Relaxed surfaces of SiTeY2 (I41/amd)

Miller indices refer to the conventional cell with roughly a = 6.0 Å, c = 12.2 Å. A slab's termination, or an adsorbate's site, needn't be the most stable one. Unless it was free, the lattice is the bulk crystal's, which may come from another functional.

A (100) slab (8 Si, 8 Te and 16 Y atoms), relaxed in r2SCAN:
32
Lattice="6.0294 0 0 0 12.1187 0 0 0 24.3441" pbc="T T F"
Te 0 6.066 7.352
Te 3.015 9.083 7.352
Si 0 0.019 7.745
Y 3.015 0.158 7.731
Y 0 2.871 7.731
Si 3.015 3.011 7.745
Y 3.015 5.846 7.892
Y 0 9.302 7.892
Y 0 6.217 10.561
Y 3.015 8.932 10.561
Te 0 3.04 10.738
Y 3.015 3.182 10.67
Si 3.015 6.073 10.683
Si 0 9.076 10.683
Y 0 11.966 10.67
Te 3.015 12.108 10.738
Te 0 6.049 13.606
Te 3.015 9.099 13.606
Si 0 0.013 13.661
Si 3.015 3.016 13.661
Y 3.015 5.907 13.674
Y 0 9.242 13.674
Y 3.015 0.157 13.783
Y 0 2.872 13.783
Y 3.015 3.243 16.452
Y 0 11.906 16.452
Si 3.015 6.078 16.599
Y 0 6.218 16.613
Y 3.015 8.931 16.613
Si 0 9.07 16.599
Te 3.015 0.006 16.992
Te 0 3.024 16.992

A (001) slab (6 Si, 6 Te and 12 Y atoms), relaxed in r2SCAN:
24
Lattice="6.0294 0 0 0 6.0294 0 0 0 30.788" pbc="T T F"
Te 0 0 7.535
Si 3.015 3.015 7.819
Y 0 3.015 7.868
Y 3.015 0 8.048
Y 3.015 3.015 10.671
Si 3.015 0 10.854
Te 0 3.015 10.899
Y 0 0 10.982
Y 3.015 0 13.701
Si 0 0 13.846
Te 3.015 3.015 13.877
Y 0 3.015 14.085
Y 0 0 16.703
Te 3.015 0 16.911
Si 0 3.015 16.942
Y 3.015 3.015 17.087
Y 0 3.015 19.806
Te 0 0 19.889
Si 3.015 3.015 19.934
Y 3.015 0 20.117
Y 3.015 3.015 22.74
Y 0 0 22.92
Si 3.015 0 22.969
Te 0 3.015 23.253

A (101) slab (6 Si, 6 Te and 12 Y atoms), relaxed in r2SCAN:
24
Lattice="6.0294 0 0 -3.0147 6.7679 0 0 0 30.145" pbc="T T F"
Te 0 1.527 7.38
Y 3.015 1.561 8.026
Y 0 4.136 9.11
Si 3.015 4.051 9.123
Y 3.015 6.677 10.131
Si 0 6.742 10.326
Y 3.015 2.57 11.673
Te 0 2.72 11.729
Te 3.015 5.488 12.986
Y 0 5.587 13.147
Si 3.015 1.389 14.413
Y 0 1.523 14.503
Y 3.015 3.983 15.642
Si 0 4.116 15.732
Y 0 6.686 16.998
Te 0 0.017 17.159
Te 3.015 2.786 18.416
Y 0 2.936 18.472
Si 0 5.531 19.819
Y 3.015 5.596 20.014
Y 3.015 1.37 21.035
Si 0 1.455 21.022
Y 0 3.945 22.119
Te 3.015 3.978 22.765

A (100) slab (6 Si, 6 Te and 12 Y atoms), relaxed in RPBE:
24
Lattice="6.0707 0 0 0 12.224 0 0 0 21.3707" pbc="T T F"
Te 0 6.124 7.39
Te 3.035 9.156 7.39
Si 0 0.024 7.709
Y 3.035 0.156 7.685
Y 0 2.9 7.685
Si 3.035 3.032 7.709
Y 3.035 5.889 7.881
Y 0 9.391 7.881
Te 0 3.091 10.685
Y 3.035 3.195 10.685
Si 3.035 6.13 10.685
Y 0 6.277 10.685
Y 3.035 9.003 10.685
Si 0 9.15 10.685
Y 0 12.085 10.685
Te 3.035 12.189 10.685
Y 3.035 5.889 13.489
Y 0 9.391 13.489
Si 0 0.024 13.662
Y 3.035 0.156 13.685
Y 0 2.9 13.685
Si 3.035 3.032 13.662
Te 0 6.124 13.981
Te 3.035 9.156 13.981

A (100) slab with C added as an adsorbate (1 C, 6 Si, 6 Te and 12 Y atoms), relaxed in RPBE with the first 16 atoms held:
25
Lattice="6.0707 0 0 0 12.224 0 0 0 21.3707" pbc="T T F"
Te 0 6.124 6.14
Te 3.035 9.156 6.14
Y 3.035 0.156 6.435
Y 0 2.9 6.435
Si 0 0.024 6.459
Si 3.035 3.032 6.459
Y 3.035 5.889 6.631
Y 0 9.391 6.631
Te 0 3.091 9.435
Y 3.035 3.195 9.435
Si 3.035 6.13 9.435
Y 0 6.277 9.435
Y 3.035 9.003 9.435
Si 0 9.15 9.435
Y 0 12.085 9.435
Te 3.035 12.189 9.435
Y 2.919 5.914 12.208
Y 0.122 9.365 12.208
Y 3.306 0.017 12.441
Y 5.8 3.038 12.44
Si 0.264 0.158 12.559
C 1.518 1.529 12.638
Si 2.773 2.899 12.56
Te 5.972 6.171 12.776
Te 3.139 9.108 12.774
